Relaxed structures: P213 RhSi(110) on P-4m2 AlInAs2(112) [zincblende (110)]

3 cells of RhSi(110) on 2 of AlInAs2(112), with [1-11] along [11-1]; the film is strained by +2.6% and +2.2% in the plane and −1.0% along its normal. The learned potential PET-MAD placed the film on the substrate, for up to three pairs of terminations. DFT then relaxed up to 6 Å on each side of the interface, with the rest of the substrate held and the rest of the film rigid, and the same atoms of each slab alone.

The interface (22 Al, 44 As, 22 In, 48 Rh and 48 Si atoms), relaxed in r2SCAN+rVV10:
184
Lattice="0 8.3105 0 -11.7091 0 0 0 0 50.4" pbc="T T F"
As -7.4 1.824 7.674
As -1.545 1.824 7.674
As -7.604 6.201 7.849
As -1.749 6.201 7.849
In -6.275 4.046 8.436
In -0.42 4.046 8.436
Al -6.288 8.14 8.481
Al -0.433 8.14 8.481
In -8.762 1.926 9.952
In -2.907 1.926 9.952
Al -8.781 6.101 10.005
Al -2.927 6.101 10.005
As -10.25 8.08 9.999
As -4.395 8.08 9.999
As -10.227 4.103 10.192
As -4.373 4.103 10.192
As -7.334 6.022 12.04
As -1.48 6.022 12.04
As -7.359 2.053 12.208
As -1.504 2.053 12.208
Al -5.867 4.028 12.17
Al -0.013 4.028 12.17
In -5.879 8.201 12.175
In -0.025 8.201 12.175
As -10.245 3.958 14.134
As -4.391 3.958 14.134
Al -8.782 1.97 14.223
Al -2.927 1.97 14.223
In -8.782 6.125 14.223
In -2.927 6.125 14.223
As -10.245 8.292 14.312
As -4.391 8.292 14.312
As -7.318 1.895 16.212
As -1.464 1.895 16.212
In -5.855 4.063 16.301
In 0 4.063 16.301
Al -5.855 8.218 16.301
Al 0 8.218 16.301
As -7.318 6.23 16.39
As -1.464 6.23 16.39
As -10.245 8.144 18.289
As -4.391 8.144 18.289
In -8.782 2.001 18.378
In -2.927 2.001 18.378
Al -8.782 6.156 18.378
Al -2.927 6.156 18.378
As -10.245 4.168 18.468
As -4.391 4.168 18.468
As -7.318 6.081 20.367
As -1.464 6.081 20.367
As -7.318 2.106 20.545
As -1.464 2.106 20.545
Al -5.855 4.093 20.456
Al 0 4.093 20.456
In -5.855 8.249 20.456
In 0 8.249 20.456
As -10.245 4.019 22.445
As -4.391 4.019 22.445
Al -8.782 2.031 22.534
Al -2.927 2.031 22.534
In -8.782 6.187 22.534
In -2.927 6.187 22.534
As -10.245 0.043 22.623
As -4.391 0.043 22.623
As -1.486 1.975 24.536
Al -5.899 0 24.584
As -7.396 1.955 24.601
In -5.872 4.067 24.578
Al -0.042 8.297 24.577
In -11.645 4.081 24.684
As -7.277 6.268 24.652
As -1.409 6.256 24.654
Al -8.868 6.207 26.5
As -4.37 8.158 26.522
As -10.213 8.251 26.485
Al -2.923 6.183 26.57
In -2.993 2.043 26.685
As -4.417 4.245 26.735
In -8.76 2.098 26.903
As -10.267 4.248 26.926
As -7.452 6.231 28.52
As -1.54 6.179 28.569
As -1.385 2.309 28.749
Al -5.929 4.237 28.699
In -5.726 8.259 28.707
In -11.253 7.884 28.82
As -7.19 2.153 29.016
Al -0.003 4.296 29.069
Si -4.368 3.953 30.52
Si -8.62 6.85 30.495
Si -0.675 1.218 30.666
Si -2.084 5.815 30.892
Rh -6.113 6.019 30.93
Rh -10.056 0.43 31.034
Si -9.904 2.98 31.133
Rh -2.167 3.288 31.068
Si -5.924 0.185 31.346
Rh -7.594 2.104 31.552
Rh -11.494 4.771 31.571
Rh -3.707 7.558 31.72
Rh -8.681 4.942 31.916
Rh -4.702 2.113 32.013
Rh -0.881 7.63 31.991
Si -6.403 4.054 32.385
Si -10.338 6.732 32.488
Si -2.503 1.213 32.551
Rh -3.954 4.845 32.636
Rh -7.853 7.677 32.604
Rh 0 2.088 32.699
Si -9.315 1.251 33.209
Si -1.513 4.013 33.215
Si -5.471 6.698 33.17
Si -6.474 1.285 33.613
Si -10.348 4.01 33.604
Si -2.542 6.766 33.619
Rh -4.176 0.426 34.248
Si -4.144 2.994 34.243
Rh -8.05 3.217 34.157
Si -8.039 5.763 34.191
Rh -0.233 5.951 34.192
Si -0.222 0.206 34.264
Rh -5.708 4.859 34.846
Rh -1.793 2.084 34.87
Rh -9.588 7.612 34.859
Rh -10.565 2.064 35.214
Rh -2.775 4.846 35.194
Rh -6.694 7.623 35.161
Si -8.295 1.229 35.805
Rh -5.924 2.08 35.805
Si -0.489 3.999 35.805
Rh -9.827 4.85 35.805
Si -4.392 6.769 35.805
Rh -2.021 7.62 35.805
Si -3.508 1.227 36.412
Si -7.411 3.997 36.412
Si -11.314 6.767 36.412
Si -0.585 1.222 36.853
Si -4.488 3.992 36.853
Si -8.391 6.763 36.853
Si -6.085 0.225 37.456
Rh -9.987 0.464 37.458
Si -9.988 2.995 37.456
Rh -2.181 3.235 37.458
Si -2.182 5.765 37.456
Rh -6.084 6.005 37.458
Rh -7.627 2.08 38.071
Rh -11.53 4.85 38.071
Rh -3.724 7.62 38.071
Rh -4.707 2.073 38.359
Rh -8.61 4.843 38.359
Rh -0.803 7.613 38.359
Si -2.411 1.26 39.04
Rh -0.078 2.075 39.041
Si -6.314 4.03 39.04
Rh -3.981 4.846 39.041
Si -10.217 6.8 39.04
Rh -7.884 7.616 39.041
Si -9.345 1.218 39.65
Si -1.539 3.988 39.65
Si -5.442 6.758 39.65
Si -6.369 1.264 40.068
Si -10.272 4.034 40.068
Si -2.466 6.804 40.068
Rh -4.059 0.51 40.581
Rh -7.962 3.28 40.581
Rh -0.156 6.05 40.581
Si -0.176 0.332 40.894
Si -4.079 3.102 40.894
Si -7.982 5.872 40.894
Rh -1.766 2.144 41.394
Rh -5.67 4.914 41.394
Rh -9.572 7.684 41.394
Rh -10.423 2.133 41.539
Rh -2.616 4.903 41.539
Rh -6.52 7.674 41.539
Si -8.187 1.219 42.103
Si -0.38 3.989 42.103
Si -4.283 6.76 42.103
Rh -5.907 2.141 42.22
Rh -9.81 4.911 42.22
Rh -2.004 7.681 42.22
Si -3.575 1.262 42.751
Si -7.478 4.032 42.751
Si -11.381 6.802 42.751

The strained slab of P213 RhSi(110) alone (48 Rh and 48 Si atoms), relaxed in r2SCAN+rVV10:
96
Lattice="0 8.3105 0 -11.7091 0 0 0 0 25.6" pbc="T T F"
Si -0.617 1.317 6.666
Si -4.52 4.087 6.666
Si -8.423 6.857 6.666
Rh -10.02 0.432 7.205
Rh -2.214 3.202 7.205
Rh -6.117 5.972 7.205
Si -6.009 0.149 7.297
Si -9.912 2.919 7.297
Si -2.106 5.689 7.297
Rh -7.638 1.959 7.883
Rh -11.542 4.729 7.883
Rh -3.735 7.499 7.883
Rh -4.741 2.083 8.052
Rh -8.644 4.854 8.052
Rh -0.838 7.624 8.052
Si -2.534 1.174 8.58
Si -6.437 3.945 8.58
Si -10.34 6.715 8.58
Rh -0.082 2.035 8.845
Rh -3.985 4.805 8.845
Rh -7.889 7.575 8.845
Si -9.386 1.202 9.355
Si -1.58 3.972 9.355
Si -5.483 6.742 9.355
Si -6.431 1.234 9.774
Si -10.334 4.004 9.774
Si -2.527 6.774 9.774
Si -0.256 0.194 10.39
Rh -4.168 0.461 10.392
Si -4.159 2.964 10.39
Rh -8.071 3.231 10.392
Si -8.062 5.734 10.39
Rh -0.265 6.001 10.391
Rh -1.8 2.094 11.041
Rh -5.703 4.864 11.04
Rh -9.606 7.634 11.041
Rh -10.59 2.086 11.366
Rh -2.784 4.856 11.366
Rh -6.687 7.626 11.365
Si -8.312 1.241 11.974
Rh -5.941 2.092 11.974
Si -0.506 4.011 11.974
Rh -9.844 4.862 11.974
Si -4.409 6.782 11.974
Rh -2.038 7.632 11.974
Si -3.525 1.239 12.581
Si -7.428 4.009 12.581
Si -11.331 6.779 12.581
Si -0.602 1.235 13.022
Si -4.505 4.005 13.022
Si -8.408 6.775 13.022
Si -6.102 0.237 13.625
Rh -10.004 0.477 13.627
Si -10.005 3.007 13.625
Rh -2.198 3.247 13.627
Si -2.199 5.777 13.625
Rh -6.101 6.017 13.627
Rh -7.644 2.092 14.24
Rh -11.547 4.863 14.24
Rh -3.741 7.633 14.24
Rh -4.723 2.085 14.528
Rh -8.627 4.856 14.528
Rh -0.821 7.626 14.528
Si -2.428 1.272 15.209
Rh -0.095 2.088 15.21
Si -6.331 4.042 15.209
Rh -3.998 4.858 15.21
Si -10.234 6.812 15.209
Rh -7.901 7.628 15.21
Si -9.362 1.23 15.819
Si -1.556 4 15.819
Si -5.459 6.77 15.819
Si -6.386 1.276 16.237
Si -10.289 4.046 16.237
Si -2.483 6.817 16.237
Rh -4.076 0.522 16.75
Rh -7.979 3.292 16.75
Rh -0.173 6.062 16.75
Si -0.193 0.344 17.063
Si -4.096 3.114 17.063
Si -7.999 5.884 17.063
Rh -1.783 2.156 17.563
Rh -5.686 4.926 17.563
Rh -9.589 7.697 17.563
Rh -10.44 2.146 17.708
Rh -2.634 4.916 17.708
Rh -6.537 7.686 17.708
Si -8.204 1.232 18.272
Si -0.397 4.002 18.272
Si -4.3 6.772 18.272
Rh -5.924 2.153 18.389
Rh -9.827 4.923 18.389
Rh -2.021 7.694 18.389
Si -3.592 1.274 18.92
Si -7.495 4.044 18.92
Si -11.398 6.814 18.92
